Relaxed structures from a DFT study of the 90° Shockley partial in SiC (F-43m)

They can include metastable forms and reference structures, such as a clean host or a free molecule. Learned potentials proposed many of the starting structures, and made any amorphous part.

A clean dipole's atoms and cell (144 C and 144 Si atoms), relaxed in r2SCAN:
288
Lattice="14.9954 -15.1448 0.1029 16.9736 15.1448 0.1787 0 0 6.1609" pbc="T T T"
C 13.107 -10.395 0.128
Si 14.887 -9.767 0.131
C 9.506 -7.868 0.091
C 14.877 -7.872 0.116
Si 11.304 -7.224 0.095
C 5.888 -5.354 0.063
Si 7.672 -4.691 0.076
C 7.604 -2.801 0.075
Si 3.952 -2.196 0.073
C 3.711 -0.308 0.107
Si 1.912 0.327 0.089
Si 7.152 0.358 0.088
Si 3.491 2.854 0.056
C 12.202 9.735 0.147
C 16.738 -12.925 0.163
Si 13.174 -12.291 0.158
Si 12.027 0.508 0.217
Si 17.524 7.904 0.17
Si 22.884 7.886 0.236
C 17.485 9.792 0.199
Si 13.937 10.404 0.183
Si 19.254 10.417 0.218
C 13.852 12.292 0.233
C 19.16 12.307 0.239
Si 15.581 12.944 0.24
Si 25.39 -2.356 0.327
C 28.371 2.21 0.349
Si 24.686 2.737 0.282
C 24.68 4.673 0.264
Si 26.475 5.352 0.286
C 30.364 -0.308 0.379
Si 28.539 0.315 0.421
C 24.985 -0.525 0.682
Si 9.924 0.505 1.24
C 23.4 -0.537 1.326
C 10.492 -2.725 1.528
C 9.571 2.319 1.536
C 12.197 -7.859 1.644
Si 8.609 -7.222 1.626
C 8.62 -5.29 1.616
C 14.032 -5.337 1.644
Si 4.978 -4.712 1.601
Si 10.438 -4.651 1.59
Si 15.836 -4.719 1.647
C 21.182 -2.908 1.624
C 4.901 -2.815 1.615
C 15.955 -2.827 1.639
Si 22.951 -2.369 1.611
Si 17.774 -2.198 1.629
Si 6.69 -2.145 1.636
Si 12.425 -2.14 1.612
C 1.053 -0.31 1.622
C 18.048 -0.312 1.611
Si 4.58 0.341 1.636
Si 14.614 0.341 1.643
Si 19.882 0.311 1.567
C 4.38 2.226 1.596
C 14.769 2.234 1.631
C 20.087 2.2 1.633
Si 6.104 2.897 1.579
Si 11.323 2.95 1.603
Si 16.549 2.863 1.64
C 6.07 4.766 1.568
C 11.348 4.797 1.615
Si 7.826 5.391 1.567
Si 13.113 5.397 1.64
Si 9.591 7.834 1.599
C 14.082 -12.92 1.704
Si 15.846 -12.291 1.698
C 10.414 -10.419 1.658
C 15.78 -10.401 1.676
Si 12.202 -9.766 1.663
Si 17.547 -9.774 1.677
C 17.534 -7.888 1.663
C 22.815 -7.899 1.675
Si 19.302 -7.264 1.666
Si 13.992 -7.235 1.653
C 24.581 -5.466 1.696
C 19.332 -5.385 1.653
Si 21.103 -4.788 1.654
C 6.432 -0.259 1.685
C 12.867 -0.29 1.67
Si 21.927 2.792 1.652
C 21.975 4.701 1.71
C 16.618 4.753 1.661
Si 18.401 5.376 1.681
C 13.112 7.265 1.659
C 18.414 7.269 1.71
Si 14.867 7.902 1.688
Si 20.199 7.892 1.737
C 14.828 9.785 1.72
Si 16.582 10.42 1.741
Si 26.317 -4.812 1.79
Si 23.781 5.326 1.786
C 23.794 7.253 1.784
C 20.168 9.791 1.759
C 16.486 12.308 1.774
Si 18.235 12.943 1.781
C 26.27 -2.947 1.855
Si 27.953 -2.229 1.887
Si 31.219 0.33 1.912
C 25.647 2.134 1.871
Si 27.439 2.819 1.876
C 27.679 -0.339 1.99
Si 25.812 0.236 2.112
C 10.201 -0.273 2.97
Si 22.605 0.228 2.962
C 5.919 -5.315 3.143
Si 3.943 -2.198 3.149
Si 9.688 -2.097 3.099
C 20.728 -0.346 3.079
C 12.137 2.244 3.14
C 6.944 2.345 3.131
Si 3.497 2.853 3.136
Si 8.7 2.941 3.083
C 8.709 4.793 3.105
Si 10.472 5.394 3.146
C 10.471 7.244 3.15
C 16.742 -12.925 3.24
Si 13.173 -12.292 3.239
C 13.108 -10.397 3.209
C 18.432 -10.407 3.22
Si 14.887 -9.768 3.211
Si 20.187 -9.772 3.217
C 9.505 -7.869 3.172
C 14.878 -7.875 3.196
C 20.172 -7.9 3.208
Si 16.66 -7.251 3.199
Si 21.935 -7.293 3.213
Si 11.299 -7.214 3.175
C 16.702 -5.361 3.188
C 21.943 -5.437 3.202
C 11.325 -5.289 3.157
Si 23.709 -4.875 3.222
Si 13.149 -4.691 3.18
Si 18.486 -4.736 3.188
Si 7.724 -4.634 3.159
C 23.72 -3.05 3.182
C 13.245 -2.794 3.183
C 18.604 -2.847 3.169
C 7.725 -2.668 3.161
Si 15.107 -2.179 3.18
Si 20.398 -2.229 3.153
C 3.713 -0.307 3.159
C 15.404 -0.296 3.197
Si 1.913 0.327 3.153
Si 17.217 0.333 3.169
Si 11.976 0.354 3.172
C 22.828 2.127 3.185
C 17.408 2.223 3.178
Si 19.215 2.845 3.181
Si 13.911 2.868 3.166
C 19.284 4.74 3.219
C 13.97 4.751 3.181
Si 15.741 5.383 3.202
Si 21.085 5.353 3.25
C 15.749 7.27 3.227
Si 12.228 7.872 3.197
C 12.203 9.737 3.228
Si 7.119 0.494 3.287
C 24.68 4.672 3.345
C 21.104 7.262 3.278
Si 17.519 7.898 3.251
Si 22.899 7.904 3.316
C 17.481 9.788 3.279
Si 13.938 10.405 3.263
Si 19.25 10.415 3.298
C 13.853 12.293 3.314
C 19.154 12.306 3.317
Si 15.582 12.944 3.32
Si 25.39 -2.357 3.408
C 28.371 2.21 3.43
Si 24.686 2.737 3.363
Si 26.476 5.351 3.367
C 30.364 -0.308 3.462
Si 28.539 0.315 3.503
C 24.984 -0.525 3.763
Si 9.214 0.509 4.327
C 23.399 -0.537 4.407
Si 19.888 0.311 4.647
C 9.559 2.317 4.621
C 10.413 -10.418 4.738
Si 12.202 -9.767 4.741
C 12.197 -7.86 4.72
C 17.534 -7.888 4.744
Si 19.302 -7.264 4.745
Si 8.609 -7.224 4.704
Si 13.992 -7.237 4.73
C 19.332 -5.384 4.732
C 8.619 -5.294 4.702
C 14.035 -5.342 4.718
Si 21.102 -4.787 4.734
Si 4.971 -4.721 4.679
Si 10.435 -4.653 4.705
Si 15.838 -4.721 4.724
C 21.181 -2.907 4.704
C 4.884 -2.832 4.683
C 15.962 -2.832 4.714
C 10.484 -2.726 4.7
Si 22.95 -2.369 4.691
Si 17.778 -2.199 4.707
Si 6.656 -2.146 4.696
Si 12.381 -2.142 4.737
C 1.069 -0.308 4.702
C 18.065 -0.315 4.69
Si 4.516 0.333 4.717
Si 14.549 0.353 4.733
C 4.372 2.226 4.684
C 14.756 2.236 4.712
C 20.089 2.2 4.714
Si 21.927 2.793 4.732
Si 6.099 2.902 4.681
Si 11.316 2.904 4.677
Si 16.545 2.86 4.718
C 6.068 4.768 4.667
C 11.343 4.769 4.686
C 16.615 4.751 4.741
Si 7.827 5.387 4.651
Si 13.107 5.387 4.719
C 13.109 7.258 4.738
Si 9.59 7.836 4.681
C 14.083 -12.92 4.784
Si 15.848 -12.292 4.778
C 15.781 -10.402 4.756
Si 17.547 -9.775 4.757
C 22.815 -7.902 4.757
C 24.58 -5.465 4.778
C 6.26 -0.284 4.753
C 12.683 -0.26 4.776
C 21.975 4.702 4.79
Si 18.399 5.374 4.76
C 18.413 7.267 4.789
Si 14.866 7.899 4.768
Si 20.196 7.889 4.817
C 14.828 9.783 4.8
C 20.164 9.785 4.837
Si 16.582 10.419 4.822
Si 26.317 -4.812 4.87
C 26.27 -2.947 4.935
Si 23.781 5.326 4.865
C 23.793 7.253 4.865
C 16.488 12.309 4.855
Si 18.239 12.943 4.862
Si 27.952 -2.229 4.967
Si 31.225 0.33 4.992
C 25.646 2.134 4.952
Si 27.439 2.819 4.956
C 27.677 -0.339 5.071
Si 25.812 0.236 5.192
C 8.926 -0.282 6.04
Si 22.605 0.228 6.044
C 11.34 -5.315 6.236
C 13.277 -2.812 6.248
Si 20.397 -2.229 6.235
Si 9.402 -2.134 6.171
C 15.409 -0.303 6.248
C 20.728 -0.346 6.163
Si 17.218 0.331 6.232
C 6.993 2.252 6.209
C 12.193 2.352 6.234
Si 8.709 2.929 6.171
C 8.707 4.783 6.19
Si 10.472 5.384 6.222
C 10.471 7.237 6.227
C 18.43 -10.406 6.302
Si 20.182 -9.76 6.299
C 20.169 -7.892 6.289
Si 16.659 -7.251 6.281
Si 21.934 -7.291 6.293
C 16.7 -5.36 6.27
C 21.944 -5.435 6.282
Si 23.709 -4.874 6.303
Si 13.159 -4.702 6.255
Si 18.485 -4.737 6.269
C 23.72 -3.049 6.263
C 18.602 -2.847 6.252
Si 15.118 -2.185 6.253
C 22.828 2.127 6.265
C 17.404 2.221 6.256
Si 19.212 2.843 6.26
Si 13.945 2.913 6.251
C 19.28 4.736 6.299
C 13.989 4.782 6.263
Si 21.08 5.347 6.33
Si 15.751 5.398 6.283
C 15.756 7.28 6.308
Si 12.228 7.868 6.276
C 21.095 7.25 6.358
